Relaxed point defects in VHg4InSn2Rb8Te16 (P-42m)

Each is one defect in a periodic cell, named by the atoms that it adds and removes. Nearby atoms may have rearranged, and its site needn't be the most stable one. Unless it was free, the lattice is the bulk crystal's, which may come from another functional.

One interstitial Cu atom (CuHg8In2Rb16Sn4Te32V2, net moment 1 μB), relaxed in r2SCAN+rVV10 with the lattice free:
65
Lattice="-8.7704 -8.7697 0.0055 -8.7972 8.7965 0.0001 0.0448 -26.3445 -14.7766" pbc="T T T"
Hg -13.165 -21.949 -14.751
Rb -8.746 -30.748 -14.733
V -8.805 -26.386 -14.683
Rb -13.166 -26.326 -14.733
Hg -4.61 -22.191 -14.599
Te -10.211 -18.996 -13.36
Te -7.341 -24.923 -13.177
Te -7.417 -16.202 -13.239
Te -10.256 -27.837 -13.136
Te -11.649 -23.461 -12.824
Te -2.863 -23.482 -12.776
Te -14.677 -20.433 -12.825
Te -5.901 -20.444 -12.776
Hg -8.807 -26.388 -11.07
Rb -8.76 -21.976 -11.043
Sn -4.376 -21.957 -10.978
Sn -13.155 -21.939 -11.046
Rb -4.333 -17.566 -11.035
Rb -13.193 -17.544 -11.043
Rb -8.782 -13.117 -11.035
Hg -8.356 -17.14 -10.785
Te -11.613 -20.397 -9.326
Te -5.904 -14.689 -9.289
Te -11.639 -11.626 -9.262
Te -1.498 -16.039 -9.193
Te -14.698 -14.685 -9.24
Te -7.255 -10.283 -9.193
Te -7.241 -19.085 -9.109
Te -10.302 -16.025 -9.11
Rb -8.815 -13.088 -7.379
Hg -4.34 -13.125 -7.396
Rb -13.1 -8.804 -7.379
In -8.775 -8.763 -7.361
Hg -13.16 -13.148 -7.333
Rb -4.378 -8.802 -7.342
Rb -8.814 -4.366 -7.342
In -8.788 -17.572 -7.249
Te -7.075 -15.86 -5.733
Te -5.898 -11.622 -5.476
Te -10.285 -10.274 -5.485
Te -7.258 -7.246 -5.504
Te -11.633 -5.887 -5.477
Te -11.644 -14.696 -5.427
Te -14.707 -11.631 -5.426
Te -1.504 -10.289 -5.348
Sn -13.102 -4.294 -3.756
Rb -8.79 -13.122 -3.701
Rb -13.13 -8.778 -3.701
Rb -4.474 -8.762 -3.667
Rb -8.774 -4.461 -3.667
Sn -4.411 -4.399 -3.689
Hg -8.308 0.482 -3.682
Hg -8.761 -8.75 -3.642
Cu -9.982 -1.168 -2.724
Te -14.644 -5.836 -1.988
Te -5.922 -5.91 -1.892
Te -2.901 -2.89 -1.903
Te -11.677 -2.869 -1.809
Te -7.467 -1.471 -1.596
Te -10.278 1.339 -1.598
Te -10.277 -7.344 -1.538
Te -16.152 -1.47 -1.538
V -0.084 -0.074 -0.081
Rb -4.484 -0.033 -0.01
Rb -8.842 4.323 -0.01
